Relaxed structures: Ba2Bi2O2Te3

Films of Ba2Bi2O2Te3 with (010) faces were cut to different thicknesses. Each has the bulk's composition, and bare surfaces. Indices refer to the conventional cell of the ordered crystal (C2/m). The in-plane lattice was held at the bulk's, and all atoms relaxed.

Ba2Bi2O2Te3 (C2/m), relaxed in r2SCAN+D3(BJ):
{"group": "C2/m", "cell": {"a": 14.53, "b": 4.38, "c": 9.975, "beta": 121.64}, "sites": [["Ba", "4i", 0.1123, 0, 0.4069], ["Bi", "4i", 0.1866, 0.5, 0.1402], ["O", "4i", 0.1874, 0.5, 0.352], ["Te", "2a", 0, 0, 0], ["Te", "4i", 0.1365, 0.5, 0.7346]]}

The (010) surface of Ba2Bi2O2Te3 (C2/m), 4.3 Å film, relaxed in r2SCAN:
18
Lattice="12.6818 -0.0337 0 -1.8085 9.9271 0 0 0 15.1713" pbc="T T F"
Te 1.276 3.939 6.421
Te 9.598 5.954 6.421
O 9.66 1.448 6.478
O 1.213 8.445 6.478
Bi 2.345 0.504 6.619
Bi 8.529 9.39 6.619
Te 5.437 4.947 6.742
Ba 7.284 1.948 7.237
Ba 3.589 7.945 7.237
Ba 10.834 2.965 7.934
Ba 0.039 6.929 7.934
Te 0 0 8.429
Bi 3.092 4.443 8.553
Bi 7.781 5.451 8.553
O 8.459 3.465 8.693
O 2.415 6.428 8.693
Te 4.161 1.008 8.75
Te 6.712 8.886 8.75

The (010) surface of Ba2Bi2O2Te3 (C2/m), 4.3 Å film, relaxed in PBEsol:
18
Lattice="12.5414 -0.0021 0 -1.7643 9.6906 0 0 0 15.1713" pbc="T T F"
Te 1.29 3.825 6.367
Te 9.487 5.864 6.367
O 9.517 1.45 6.464
O 1.26 8.239 6.464
Bi 2.32 0.545 6.638
Bi 8.457 9.143 6.638
Te 5.389 4.844 6.736
Ba 7.205 1.908 7.291
Ba 3.572 7.781 7.291
Ba 10.725 2.934 7.88
Ba 0.052 6.754 7.88
Te 0 0 8.436
Bi 3.068 4.299 8.533
Bi 7.709 5.389 8.533
O 8.413 3.392 8.707
O 2.364 6.296 8.707
Te 4.099 1.02 8.804
Te 6.678 8.669 8.804

The (010) surface of Ba2Bi2O2Te3 (C2/m), 4.3 Å film, relaxed in r2SCAN+D3(BJ):
18
Lattice="12.5928 -0.0603 0 -1.8169 9.8082 0 0 0 15.1713" pbc="T T F"
O 9.649 1.437 6.477
Te 1.221 3.897 6.464
Te 9.555 5.851 6.464
O 1.127 8.311 6.477
Bi 2.284 0.493 6.63
Bi 8.492 9.255 6.63
Te 5.388 4.874 6.665
Ba 7.243 1.917 7.122
Ba 3.533 7.831 7.122
Ba 10.737 2.897 8.049
Ba 0.038 6.851 8.049
Te 0 0 8.507
Bi 3.104 4.381 8.542
Bi 7.672 5.367 8.542
Te 4.167 0.977 8.707
O 8.332 3.377 8.694
O 2.444 6.371 8.694
Te 6.609 8.771 8.707

The (010) surface of Ba2Bi2O2Te3 (C2/m), 6.5 Å film, relaxed in r2SCAN:
27
Lattice="12.6818 -0.0337 0 -1.8085 9.9271 0 0 0 17.3427" pbc="T T F"
Ba 7.801 2.473 6.389
Te 1.024 4.335 6.445
Te 5.437 4.947 6.397
Te 9.849 5.558 6.445
Ba 3.073 7.421 6.389
O 9.897 1.268 6.827
O 0.976 8.626 6.827
Bi 2.526 0.714 7.012
Bi 8.347 9.179 7.012
Te 0 0 8.671
Te 4.94 1.143 8.671
Ba 10.932 2.944 8.671
O 8.128 3.291 8.671
Bi 3.162 4.506 8.671
Bi 7.712 5.388 8.671
O 2.746 6.602 8.671
Ba -0.059 6.95 8.671
Te 5.933 8.75 8.671
Bi 2.526 0.714 10.331
Bi 8.347 9.179 10.331
O 9.897 1.268 10.516
O 0.976 8.626 10.516
Te 1.024 4.335 10.897
Te 5.437 4.947 10.945
Te 9.849 5.558 10.897
Ba 7.801 2.473 10.953
Ba 3.073 7.421 10.953

The (010) surface of Ba2Bi2O2Te3 (C2/m), 6.5 Å film, relaxed in PBEsol:
27
Lattice="12.5414 -0.0021 0 -1.7643 9.6906 0 0 0 17.3427" pbc="T T F"
Ba 7.699 2.352 6.437
Te 5.389 4.844 6.417
Ba 3.078 7.336 6.437
Te 1.038 4.197 6.485
Te 9.739 5.491 6.485
O 9.824 1.247 6.8
O 0.953 8.441 6.8
Bi 2.471 0.787 7.018
Bi 8.307 8.902 7.018
Te 0 0 8.671
Te 4.925 1.118 8.671
Ba 10.791 2.889 8.671
O 8.056 3.187 8.671
Bi 3.179 4.39 8.671
Bi 7.598 5.299 8.671
O 2.721 6.502 8.671
Ba -0.014 6.8 8.671
Te 5.852 8.571 8.671
Bi 2.471 0.787 10.324
Bi 8.307 8.902 10.324
O 9.824 1.247 10.543
O 0.953 8.441 10.543
Ba 7.699 2.352 10.906
Te 1.038 4.197 10.858
Te 5.389 4.844 10.926
Te 9.739 5.491 10.858
Ba 3.078 7.336 10.906

The (010) surface of Ba2Bi2O2Te3 (C2/m), 6.5 Å film, relaxed in r2SCAN+D3(BJ):
27
Lattice="12.5928 -0.0603 0 -1.8169 9.8082 0 0 0 17.3427" pbc="T T F"
Ba 7.733 2.386 6.392
Te 0.994 4.269 6.441
Te 5.388 4.874 6.4
Te 9.782 5.478 6.441
Ba 3.043 7.362 6.392
O 9.845 1.215 6.806
O 0.931 8.533 6.806
Bi 2.5 0.742 7.005
Bi 8.275 9.006 7.005
Te 0 0 8.671
Te 4.921 1.115 8.671
Ba 10.85 2.883 8.671
O 8.067 3.212 8.671
Bi 3.133 4.444 8.671
Bi 7.643 5.304 8.671
O 2.709 6.536 8.671
Ba -0.074 6.865 8.671
Te 5.855 8.632 8.671
Bi 2.5 0.742 10.337
Bi 8.275 9.006 10.337
O 9.845 1.215 10.536
O 0.931 8.533 10.536
Te 0.994 4.269 10.902
Te 5.388 4.874 10.943
Te 9.782 5.478 10.902
Ba 7.733 2.386 10.951
Ba 3.043 7.362 10.951

The (010) surface of Ba2Bi2O2Te3 (C2/m), 8.7 Å film, relaxed in r2SCAN:
36
Lattice="12.6818 -0.0337 0 -1.8085 9.9271 0 0 0 19.514" pbc="T T F"
Bi 2.242 0.412 6.548
Te 5.437 4.947 6.462
Bi 8.632 9.481 6.548
O 9.914 1.548 6.565
Ba 7.505 2.174 6.622
Te 1.112 4.064 6.583
Te 9.762 5.83 6.583
Ba 3.368 7.719 6.622
O 0.959 8.345 6.565
Te 4.457 0.968 8.335
Te 6.417 8.926 8.335
Te 0 0 8.461
Bi 3.194 4.476 8.472
Bi 7.68 5.417 8.472
Ba 10.752 2.943 8.559
Ba 0.121 6.951 8.559
O 8.083 3.318 8.706
O 2.79 6.575 8.706
O 10.035 1.595 10.808
O 0.838 8.299 10.808
Bi 2.243 0.471 11.042
Ba 7.367 1.97 10.955
Ba 3.507 7.923 10.955
Bi 8.63 9.423 11.042
Te 5.437 4.947 11.053
Te 0.98 3.979 11.179
Te 9.893 5.915 11.179
Te 4.325 0.883 12.931
Ba 10.613 2.739 12.892
O 8.204 3.365 12.949
O 2.669 6.529 12.949
Ba 0.26 7.154 12.892
Te 6.548 9.011 12.931
Bi 3.195 4.535 12.966
Bi 7.678 5.359 12.966
Te 0 0 13.052

The (010) surface of Ba2Bi2O2Te3 (C2/m), 8.7 Å film, relaxed in PBEsol:
36
Lattice="12.5414 -0.0021 0 -1.7643 9.6906 0 0 0 19.514" pbc="T T F"
Te 5.389 4.844 6.467
Bi 2.201 0.491 6.628
O 9.775 1.518 6.598
Te 1.093 3.886 6.628
Te 9.684 5.803 6.628
O 1.002 8.17 6.598
Bi 8.576 9.198 6.628
Ba 7.395 2.084 6.691
Ba 3.382 7.604 6.691
Te 4.399 1.012 8.45
Te 6.378 8.676 8.45
Ba 10.613 2.901 8.549
Bi 3.194 4.34 8.496
Bi 7.583 5.349 8.496
Ba 0.164 6.788 8.549
Te 0 0 8.556
O 8.001 3.229 8.718
O 2.776 6.46 8.718
O 9.928 1.613 10.796
O 0.849 8.075 10.796
Bi 2.194 0.505 11.018
Ba 7.316 1.941 10.965
Te 5.389 4.844 10.958
Ba 3.461 7.747 10.965
Bi 8.583 9.184 11.018
Te 0.99 3.832 11.064
Te 9.787 5.857 11.064
Ba 10.535 2.758 12.823
Ba 0.242 6.93 12.823
Te 4.296 0.959 12.886
O 8.155 3.324 12.916
Bi 3.187 4.353 12.886
Bi 7.59 5.335 12.886
O 2.622 6.365 12.916
Te 6.481 8.73 12.886
Te 0 0 13.047

The (010) surface of Ba2Bi2O2Te3 (C2/m), 8.7 Å film, relaxed in r2SCAN+D3(BJ):
36
Lattice="12.5928 -0.0603 0 -1.8169 9.8082 0 0 0 19.514" pbc="T T F"
Te 5.388 4.874 6.454
Bi 2.21 0.425 6.568
O 9.864 1.513 6.566
Ba 7.461 2.127 6.609
Te 1.082 3.995 6.575
Te 9.694 5.753 6.575
Ba 3.315 7.621 6.609
O 0.912 8.235 6.566
Bi 8.566 9.323 6.568
Te 4.432 0.956 8.358
Te 6.344 8.792 8.358
Te 0 0 8.502
Bi 3.161 4.394 8.47
Bi 7.614 5.354 8.47
Ba 10.678 2.895 8.577
Ba 0.098 6.853 8.577
O 8.018 3.255 8.703
O 2.757 6.492 8.703
O 9.962 1.558 10.811
O 0.814 8.19 10.811
Ba 7.302 1.919 10.937
Ba 3.473 7.829 10.937
Bi 2.227 0.48 11.044
Te 5.388 4.874 11.012
Bi 8.549 9.268 11.044
Te 0.956 3.918 11.156
Te 9.82 5.83 11.156
Te 4.306 0.879 12.939
Ba 10.519 2.687 12.905
O 8.117 3.301 12.948
Bi 3.178 4.449 12.946
Bi 7.597 5.299 12.946
O 2.659 6.447 12.948
Ba 0.257 7.061 12.905
Te 6.47 8.869 12.939
Te 0 0 13.06
